Relaxed structures: Sc2S3

In Sc2S3, one S atom in 24 (site 2 of 6) was replaced by Br, Sb or I. All runs used one cell of 40 atoms, in which the atoms and the lattice relaxed.

Sc2S3 (P-1), relaxed in r2SCAN:
{"group": "P-1", "cell": {"a": 6.41, "b": 6.411, "c": 12.265, "alpha": 85.01, "beta": 79.98, "gamma": 60.02}, "sites": [["S", "2i", 0.0309, 0.3335, 0.8806], ["S", "2i", 0.1134, 0.0258, 0.6186], ["S", "2i", 0.2179, 0.3468, 0.3815], ["S", "2i", 0.293, 0.9915, 0.1195], ["S", "2i", 0.3829, 0.6571, 0.8787], ["S", "2i", 0.4858, 0.3213, 0.6185], ["Sc", "1a", 0, 0, 0], ["Sc", "1f", 0.5, 0, 0.5], ["Sc", "2i", 0.1591, 0.6671, 0.5222], ["Sc", "2i", 0.2526, 0.6651, 0.2469], ["Sc", "2i", 0.3327, 0.3324, 0]]}

Sc2S3 (P-1), relaxed in PBEsol:
{"group": "P-1", "cell": {"a": 6.329, "b": 6.33, "c": 12.133, "alpha": 79.99, "beta": 85.0, "gamma": 60.01}, "sites": [["S", "2i", 0.0061, 0.2865, 0.1208], ["S", "2i", 0.0244, 0.8611, 0.3801], ["S", "2i", 0.3213, 0.1948, 0.3802], ["S", "2i", 0.3333, 0.6328, 0.1207], ["S", "2i", 0.3402, 0.0403, 0.8778], ["S", "2i", 0.3453, 0.4362, 0.6198], ["Sc", "1a", 0, 0, 0], ["Sc", "1g", 0, 0.5, 0.5], ["Sc", "2i", 0.3324, 0.3351, 0], ["Sc", "2i", 0.3329, 0.8266, 0.5208], ["Sc", "2i", 0.3349, 0.918, 0.246]]}

Sc2S3 (P-1), relaxed in r2SCAN+D3(BJ)-ATM:
{"group": "P-1", "cell": {"a": 6.38, "b": 6.381, "c": 12.192, "alpha": 85.01, "beta": 79.96, "gamma": 60.01}, "sites": [["S", "2i", 0.0326, 0.3334, 0.8797], ["S", "2i", 0.1142, 0.0245, 0.6195], ["S", "2i", 0.2181, 0.3456, 0.3806], ["S", "2i", 0.2927, 0.9928, 0.1203], ["S", "2i", 0.3816, 0.6586, 0.8781], ["S", "2i", 0.4842, 0.3215, 0.6194], ["Sc", "1a", 0, 0, 0], ["Sc", "1f", 0.5, 0, 0.5], ["Sc", "2i", 0.1592, 0.6671, 0.5219], ["Sc", "2i", 0.2526, 0.6651, 0.2466], ["Sc", "2i", 0.3325, 0.3323, 0]]}

Sc2S3 (P-1), relaxed in HSE06:
{"group": "P-1", "cell": {"a": 6.405, "b": 6.405, "c": 12.271, "alpha": 85.01, "beta": 80.0, "gamma": 60.02}, "sites": [["S", "2i", 0.03, 0.3334, 0.8811], ["S", "2i", 0.1127, 0.0274, 0.6179], ["S", "2i", 0.2183, 0.3478, 0.3822], ["S", "2i", 0.2932, 0.9907, 0.1189], ["S", "2i", 0.3837, 0.6561, 0.8789], ["S", "2i", 0.4879, 0.3204, 0.6178], ["Sc", "1a", 0, 0, 0], ["Sc", "1f", 0.5, 0, 0.5], ["Sc", "2i", 0.1591, 0.667, 0.5224], ["Sc", "2i", 0.2523, 0.6654, 0.247], ["Sc", "2i", 0.333, 0.3329, 0]]}

Sc2S3 (P-1), relaxed in HISS:
{"group": "P-1", "cell": {"a": 6.401, "b": 6.401, "c": 12.247, "alpha": 85.01, "beta": 79.98, "gamma": 60.06}, "sites": [["S", "2i", 0.0293, 0.3335, 0.8814], ["S", "2i", 0.1122, 0.0284, 0.6175], ["S", "2i", 0.2185, 0.3483, 0.3825], ["S", "2i", 0.2933, 0.9901, 0.1185], ["S", "2i", 0.3843, 0.6553, 0.8792], ["S", "2i", 0.4889, 0.3201, 0.6173], ["Sc", "1a", 0, 0, 0], ["Sc", "1f", 0.5, 0, 0.5], ["Sc", "2i", 0.1589, 0.6669, 0.5232], ["Sc", "2i", 0.2522, 0.6655, 0.2473], ["Sc", "2i", 0.3328, 0.3327, 0.0001]]}

Br substituting for S (site 2 of 6) in Sc2S3 (P-1), 1 in 24, relaxed in r2SCAN:
40
Lattice="-3.218 5.5631 0.0401 9.6038 5.5386 -0.0022 4.3176 -0.0768 -12.1372" pbc="T T T"
Sc 7.519 5.465 -12.105
Sc 4.306 7.308 -12.085
Sc 7.525 9.167 -12.087
S 3.26 1.76 -10.686
S 6.506 3.599 -10.673
S 3.231 5.379 -10.661
S 9.642 5.413 -10.677
S 9.736 9.124 -10.665
S 6.419 7.375 -10.608
Sc 2.259 3.479 -9.259
Sc 8.578 3.639 -9.188
Br 1.015 5.502 -7.651
S 4.135 3.753 -7.468
S 7.479 5.391 -7.5
S 4.359 7.467 -7.467
S 10.789 7.458 -7.459
S 7.349 9.33 -7.449
Sc 8.506 7.386 -6.304
Sc 5.414 1.942 -6.227
Sc 11.624 5.516 -5.952
Sc 5.341 5.562 -6.048
Sc 5.318 9.24 -5.788
Sc 2.187 3.609 -5.748
S 3.34 1.737 -4.612
S -0.091 3.629 -4.626
S 6.307 3.638 -4.591
S 3.16 5.677 -4.635
S 9.559 5.654 -4.592
S 6.518 7.325 -4.609
Sc 2.132 7.399 -2.87
Sc 8.53 7.398 -2.93
S 1.031 1.834 -1.46
S 4.302 3.633 -1.461
S 7.507 5.564 -1.46
S 7.502 9.178 -1.47
S 1.095 5.589 -1.422
S 4.214 7.392 -1.427
Sc 0.039 3.69 -0.01
Sc 6.39 7.351 -0.016
Sc 6.421 11.049 -0.001

Br substituting for S (site 2 of 6) in Sc2S3 (P-1), 1 in 24, relaxed in PBEsol:
40
Lattice="-3.173 5.4855 0.0385 9.4784 5.4664 -0.0001 4.2571 -0.0732 -12.0063" pbc="T T T"
Sc 7.417 5.396 -11.974
Sc 4.248 7.211 -11.955
Sc 7.425 9.047 -11.956
S 3.225 1.72 -10.56
S 6.4 3.554 -10.542
S 3.195 5.322 -10.53
S 9.522 5.359 -10.544
S 6.342 7.261 -10.482
S 9.591 9.004 -10.532
Sc 2.225 3.437 -9.163
Sc 8.463 3.591 -9.097
Br 0.999 5.434 -7.585
S 4.092 3.704 -7.406
S 7.375 5.326 -7.436
S 4.296 7.356 -7.404
S 10.64 7.35 -7.394
S 7.263 9.205 -7.386
Sc 8.393 7.286 -6.217
Sc 5.34 1.914 -6.143
Sc 5.27 5.487 -5.982
Sc 11.474 5.443 -5.891
Sc 2.156 3.566 -5.709
Sc 5.249 9.113 -5.742
S -0.084 3.585 -4.56
S 3.123 5.592 -4.565
S 3.287 1.714 -4.547
S 6.23 3.603 -4.522
S 9.435 5.569 -4.525
S 6.423 7.225 -4.54
Sc 8.422 7.3 -2.889
Sc 2.105 7.304 -2.83
S 1.036 1.809 -1.46
S 4.236 3.604 -1.455
S 7.402 5.476 -1.459
S 7.397 9.072 -1.466
S 1.073 5.501 -1.423
S 4.178 7.293 -1.428
Sc 0.039 3.638 -0.01
Sc 6.311 7.253 -0.015
Sc 6.34 10.9 0.001

Br substituting for S (site 2 of 6) in Sc2S3 (P-1), 1 in 24, relaxed in HSE06:
40
Lattice="-3.2142 5.5563 0.0438 9.5918 5.5315 -0.0024 4.316 -0.0828 -12.1415" pbc="T T T"
Sc 7.514 5.451 -12.107
Sc 4.308 7.294 -12.085
Sc 7.516 9.146 -12.087
S 3.26 1.752 -10.692
S 6.505 3.587 -10.68
S 3.23 5.36 -10.667
S 9.634 5.396 -10.684
S 9.733 9.103 -10.67
S 6.413 7.364 -10.61
Sc 2.261 3.469 -9.268
Sc 8.57 3.632 -9.194
Br 1.013 5.485 -7.646
S 4.121 3.752 -7.462
S 7.47 5.374 -7.493
S 4.362 7.463 -7.457
S 10.784 7.452 -7.453
S 7.333 9.322 -7.439
Sc 8.496 7.375 -6.307
Sc 5.406 1.939 -6.235
Sc 11.61 5.509 -5.954
Sc 5.336 5.554 -6.047
Sc 5.311 9.228 -5.781
Sc 2.185 3.603 -5.746
S 3.347 1.727 -4.623
S -0.096 3.616 -4.635
S 6.292 3.627 -4.598
S 3.156 5.676 -4.645
S 9.547 5.654 -4.6
S 6.519 7.311 -4.616
Sc 2.131 7.386 -2.864
Sc 8.521 7.385 -2.926
S 1.027 1.831 -1.456
S 4.299 3.623 -1.458
S 7.5 5.557 -1.455
S 7.495 9.161 -1.465
S 1.095 5.585 -1.414
S 4.206 7.382 -1.42
Sc 0.038 3.682 -0.009
Sc 6.386 7.341 -0.014
Sc 6.414 11.032 0.002

Sb substituting for S (site 2 of 6) in Sc2S3 (P-1), 1 in 24, spin-polarized, relaxed in r2SCAN:
40
Lattice="-3.2118 5.5985 0.0665 9.6006 5.5827 0.0002 4.337 -0.1188 -12.2075" pbc="T T T"
Sc 7.549 5.434 -12.159
Sc 4.345 7.286 -12.117
Sc 7.552 9.155 -12.126
S 3.292 1.701 -10.794
S 3.284 5.327 -10.778
S 9.768 9.113 -10.754
S 6.545 3.561 -10.744
S 9.67 5.379 -10.744
S 6.447 7.376 -10.643
Sc 2.282 3.429 -9.232
Sc 8.613 3.619 -9.164
Sb 1.051 5.599 -7.878
S 4.111 3.868 -7.477
S 7.487 5.415 -7.517
S 10.807 7.448 -7.466
S 4.381 7.548 -7.444
S 7.366 9.385 -7.435
Sc 5.353 1.995 -6.268
Sc 8.528 7.413 -6.328
Sc 5.334 5.61 -6.04
Sc 2.105 -0.017 -5.934
Sc 2.121 3.681 -5.781
Sc 8.537 3.715 -5.828
S 3.329 1.809 -4.592
S -0.106 3.597 -4.597
S 6.306 3.691 -4.589
S 3.14 5.746 -4.642
S 9.559 5.691 -4.597
S 6.525 7.376 -4.614
Sc 8.531 7.413 -2.975
Sc 2.131 7.453 -2.915
S 1.04 1.817 -1.461
S 7.505 5.58 -1.456
S 7.508 9.201 -1.465
S 4.308 3.634 -1.439
S 1.12 5.625 -1.402
S 4.206 7.418 -1.397
Sc 0.043 3.68 -0.019
Sc 6.411 7.38 -0.006
Sc 6.436 11.099 0.004

Sb substituting for S (site 2 of 6) in Sc2S3 (P-1), 1 in 24, spin-polarized, relaxed in PBEsol:
40
Lattice="-3.1726 5.5152 0.067 9.4654 5.4893 0.0029 4.2767 -0.124 -12.0779" pbc="T T T"
Sc 7.443 5.344 -12.023
Sc 4.279 7.168 -11.988
Sc 7.447 9.006 -11.995
S 3.261 1.642 -10.655
S 6.437 3.496 -10.608
S 3.235 5.259 -10.633
S 9.545 5.299 -10.609
S 9.613 8.964 -10.622
S 6.362 7.235 -10.516
Sc 2.256 3.376 -9.147
Sc 8.494 3.544 -9.078
Sb 0.979 5.514 -7.831
S 7.376 5.329 -7.459
S 4.076 3.781 -7.419
S 10.638 7.344 -7.403
S 4.291 7.399 -7.39
S 7.272 9.246 -7.376
Sc 5.275 1.932 -6.168
Sc 8.4 7.296 -6.24
Sc 5.259 5.507 -5.981
Sc 2.065 -0.005 -5.874
Sc 8.414 3.647 -5.791
Sc 2.104 3.637 -5.743
S 3.106 5.64 -4.561
S 6.418 7.258 -4.55
S 3.269 1.783 -4.521
S -0.098 3.557 -4.541
S 6.224 3.63 -4.525
S 9.419 5.584 -4.532
Sc 2.098 7.337 -2.862
Sc 8.41 7.301 -2.93
S 1.041 1.795 -1.461
S 7.39 5.477 -1.458
S 7.396 9.072 -1.451
S 4.24 3.595 -1.432
S 1.09 5.522 -1.396
S 4.164 7.301 -1.395
Sc 0.043 3.623 -0.004
Sc 6.321 7.26 0.005
Sc 6.34 10.921 0.002

Sb substituting for S (site 2 of 6) in Sc2S3 (P-1), 1 in 24, spin-polarized, relaxed in HSE06:
40
Lattice="-3.2073 5.594 0.0687 9.5922 5.5812 -0.0002 4.3351 -0.1212 -12.214" pbc="T T T"
Sc 7.546 5.427 -12.165
Sc 4.351 7.279 -12.12
Sc 7.545 9.142 -12.13
S 3.29 1.7 -10.803
S 6.547 3.556 -10.756
S 3.285 5.311 -10.787
S 9.662 5.368 -10.757
S 9.769 9.101 -10.763
S 6.443 7.373 -10.648
Sc 2.284 3.419 -9.236
Sc 8.606 3.621 -9.165
Sb 1.058 5.59 -7.883
S 4.096 3.875 -7.47
S 7.48 5.404 -7.512
S 10.806 7.447 -7.459
S 4.385 7.551 -7.439
S 7.354 9.387 -7.428
Sc 5.346 2.002 -6.28
Sc 8.522 7.411 -6.333
Sc 5.328 5.61 -6.041
Sc 2.11 -0.019 -5.938
Sc 2.114 3.679 -5.782
Sc 8.532 3.716 -5.827
S 3.133 5.753 -4.656
S 3.334 1.808 -4.603
S -0.113 3.585 -4.602
S 6.293 3.686 -4.597
S 9.553 5.698 -4.609
S 6.529 7.366 -4.623
Sc 8.525 7.404 -2.976
Sc 2.132 7.445 -2.919
S 1.036 1.811 -1.454
S 7.506 9.189 -1.463
S 4.307 3.624 -1.436
S 1.123 5.625 -1.395
S 7.503 5.579 -1.449
S 4.199 7.412 -1.39
Sc 0.042 3.673 -0.021
Sc 6.409 7.378 -0.008
Sc 6.433 11.091 0.012

Sb substituting for S (site 2 of 6) in Sc2S3 (P-1), 1 in 24, spin-polarized, relaxed in HISS:
40
Lattice="-3.2084 5.5958 0.0685 9.5906 5.5801 -0.0016 4.3362 -0.1213 -12.1875" pbc="T T T"
Sc 7.545 5.428 -12.14
Sc 4.35 7.28 -12.093
Sc 7.545 9.143 -12.104
S 3.287 1.707 -10.783
S 3.284 5.307 -10.77
S 6.551 3.556 -10.738
S 9.66 5.365 -10.74
S 9.772 9.1 -10.746
S 6.44 7.379 -10.628
Sc 2.286 3.423 -9.215
Sc 8.604 3.626 -9.141
Sb 1.056 5.584 -7.857
S 7.479 5.399 -7.49
S 4.091 3.876 -7.446
S 10.807 7.451 -7.437
S 4.391 7.558 -7.416
S 7.343 9.389 -7.404
Sc 5.35 2.008 -6.282
Sc 8.52 7.412 -6.329
Sc 5.326 5.612 -6.028
Sc 2.112 -0.022 -5.925
Sc 2.112 3.674 -5.76
Sc 8.533 3.715 -5.803
S 3.128 5.759 -4.656
S 3.34 1.806 -4.6
S -0.117 3.582 -4.595
S 6.289 3.683 -4.592
S 9.551 5.704 -4.604
S 6.532 7.363 -4.619
Sc 8.522 7.401 -2.975
Sc 2.13 7.447 -2.919
S 7.506 9.184 -1.459
S 1.032 1.809 -1.447
S 4.309 3.618 -1.431
S 1.125 5.63 -1.389
S 7.504 5.58 -1.441
S 4.193 7.412 -1.385
Sc 0.043 3.674 -0.025
Sc 6.405 7.377 -0.011
Sc 6.43 11.091 0.012

I substituting for S (site 2 of 6) in Sc2S3 (P-1), 1 in 24, relaxed in r2SCAN:
40
Lattice="-3.2317 5.5847 0.0651 9.6171 5.5442 -0.0038 4.3518 -0.1223 -12.1962" pbc="T T T"
Sc 7.559 5.423 -12.144
Sc 4.34 7.274 -12.113
Sc 7.56 9.132 -12.115
S 3.302 1.701 -10.787
S 6.548 3.546 -10.726
S 3.27 5.314 -10.726
S 9.692 5.363 -10.729
S 9.797 9.066 -10.733
S 6.449 7.348 -10.631
Sc 2.318 3.393 -9.314
Sc 8.615 3.604 -9.22
I 0.974 5.565 -7.818
S 4.153 3.756 -7.475
S 7.494 5.386 -7.518
S 4.366 7.486 -7.456
S 10.798 7.457 -7.461
S 7.344 9.345 -7.432
Sc 8.511 7.387 -6.316
Sc 5.451 1.973 -6.205
Sc 5.352 5.571 -6.054
Sc 11.621 5.514 -5.924
Sc 2.197 3.612 -5.758
Sc 8.552 3.672 -5.847
S 3.353 1.737 -4.615
S -0.087 3.624 -4.63
S 6.333 3.657 -4.577
S 3.165 5.688 -4.633
S 9.551 5.65 -4.592
S 6.527 7.334 -4.614
Sc 8.542 7.402 -2.94
Sc 2.128 7.418 -2.848
S 1.041 1.827 -1.47
S 4.313 3.628 -1.451
S 7.52 5.556 -1.469
S 7.515 9.182 -1.48
S 1.101 5.605 -1.403
S 4.209 7.4 -1.409
Sc 0.05 3.687 -0.024
Sc 6.4 7.345 -0.032
Sc 6.437 11.047 -0.012

I substituting for S (site 2 of 6) in Sc2S3 (P-1), 1 in 24, relaxed in PBEsol:
40
Lattice="-3.1859 5.5058 0.0642 9.4897 5.471 -0.0008 4.2901 -0.1201 -12.0623" pbc="T T T"
Sc 7.454 5.353 -12.008
Sc 4.28 7.174 -11.979
Sc 7.459 9.009 -11.98
S 3.267 1.656 -10.657
S 6.441 3.498 -10.591
S 3.232 5.252 -10.59
S 9.569 5.306 -10.593
S 9.651 8.943 -10.594
S 6.37 7.232 -10.501
Sc 2.284 3.346 -9.215
Sc 8.498 3.554 -9.126
I 0.958 5.498 -7.751
S 7.389 5.317 -7.453
S 4.107 3.708 -7.411
S 10.648 7.349 -7.393
S 4.3 7.373 -7.39
S 7.259 9.22 -7.366
Sc 8.396 7.284 -6.228
Sc 5.374 1.944 -6.119
Sc 5.28 5.493 -5.985
Sc 11.47 5.44 -5.861
Sc 8.437 3.621 -5.797
Sc 2.165 3.57 -5.717
S 3.299 1.713 -4.551
S -0.079 3.578 -4.564
S 3.127 5.603 -4.562
S 6.255 3.622 -4.506
S 9.423 5.563 -4.523
S 6.431 7.232 -4.543
Sc 8.433 7.302 -2.897
Sc 2.101 7.323 -2.807
S 1.047 1.801 -1.47
S 7.413 5.466 -1.468
S 7.41 9.072 -1.473
S 4.246 3.6 -1.443
S 1.079 5.516 -1.403
S 4.172 7.301 -1.408
Sc 0.05 3.633 -0.022
Sc 6.32 7.244 -0.028
Sc 6.355 10.895 -0.008

I substituting for S (site 2 of 6) in Sc2S3 (P-1), 1 in 24, relaxed in r2SCAN+D3(BJ)-ATM:
40
Lattice="-3.2151 5.5563 0.0625 9.5695 5.5171 -0.0027 4.327 -0.1182 -12.1207" pbc="T T T"
Sc 7.518 5.401 -12.068
Sc 4.314 7.241 -12.04
Sc 7.521 9.092 -12.041
S 3.287 1.689 -10.717
S 3.255 5.299 -10.651
S 9.645 5.349 -10.651
S 9.737 9.025 -10.657
S 6.503 3.532 -10.648
S 6.419 7.307 -10.559
Sc 2.303 3.379 -9.257
Sc 8.569 3.589 -9.164
I 0.967 5.543 -7.779
S 7.453 5.365 -7.483
S 4.139 3.739 -7.441
S 4.339 7.442 -7.423
S 10.739 7.416 -7.426
S 7.315 9.298 -7.398
Sc 8.467 7.351 -6.274
Sc 5.422 1.963 -6.163
Sc 5.324 5.543 -6.017
Sc 11.565 5.487 -5.887
Sc 8.509 3.654 -5.813
Sc 2.183 3.599 -5.728
S 3.328 1.731 -4.576
S -0.083 3.611 -4.591
S 9.504 5.615 -4.553
S 3.151 5.655 -4.594
S 6.486 7.299 -4.575
S 6.305 3.647 -4.538
Sc 8.501 7.365 -2.92
Sc 2.118 7.384 -2.831
S 1.046 1.818 -1.473
S 7.478 5.52 -1.471
S 7.473 9.145 -1.48
S 4.286 3.621 -1.448
S 1.091 5.571 -1.407
S 4.197 7.364 -1.412
Sc 0.05 3.67 -0.026
Sc 6.368 7.308 -0.033
Sc 6.405 10.993 -0.014

I substituting for S (site 2 of 6) in Sc2S3 (P-1), 1 in 24, relaxed in HSE06:
40
Lattice="-3.227 5.5762 0.0683 9.6049 5.5368 -0.0045 4.3497 -0.1265 -12.1965" pbc="T T T"
Sc 7.553 5.411 -12.143
Sc 4.343 7.26 -12.11
Sc 7.551 9.111 -12.113
S 3.302 1.694 -10.785
S 6.548 3.535 -10.729
S 3.269 5.297 -10.725
S 9.683 5.348 -10.733
S 9.793 9.047 -10.733
S 6.443 7.337 -10.63
Sc 2.319 3.385 -9.318
Sc 8.606 3.599 -9.223
I 0.971 5.549 -7.817
S 4.139 3.755 -7.468
S 7.485 5.369 -7.509
S 10.794 7.451 -7.454
S 4.369 7.48 -7.448
S 7.329 9.337 -7.422
Sc 8.502 7.376 -6.317
Sc 5.443 1.97 -6.214
Sc 5.347 5.562 -6.053
Sc 11.608 5.507 -5.926
Sc 2.194 3.606 -5.756
Sc 8.541 3.667 -5.843
S 3.36 1.728 -4.626
S -0.091 3.611 -4.637
S 6.319 3.646 -4.583
S 3.16 5.686 -4.643
S 9.539 5.65 -4.599
S 6.529 7.318 -4.62
Sc 8.533 7.387 -2.934
Sc 2.128 7.403 -2.843
S 1.038 1.823 -1.464
S 7.514 5.549 -1.463
S 7.509 9.163 -1.474
S 4.31 3.618 -1.449
S 1.101 5.599 -1.396
S 4.202 7.389 -1.402
Sc 0.048 3.678 -0.021
Sc 6.396 7.334 -0.029
Sc 6.43 11.03 -0.006
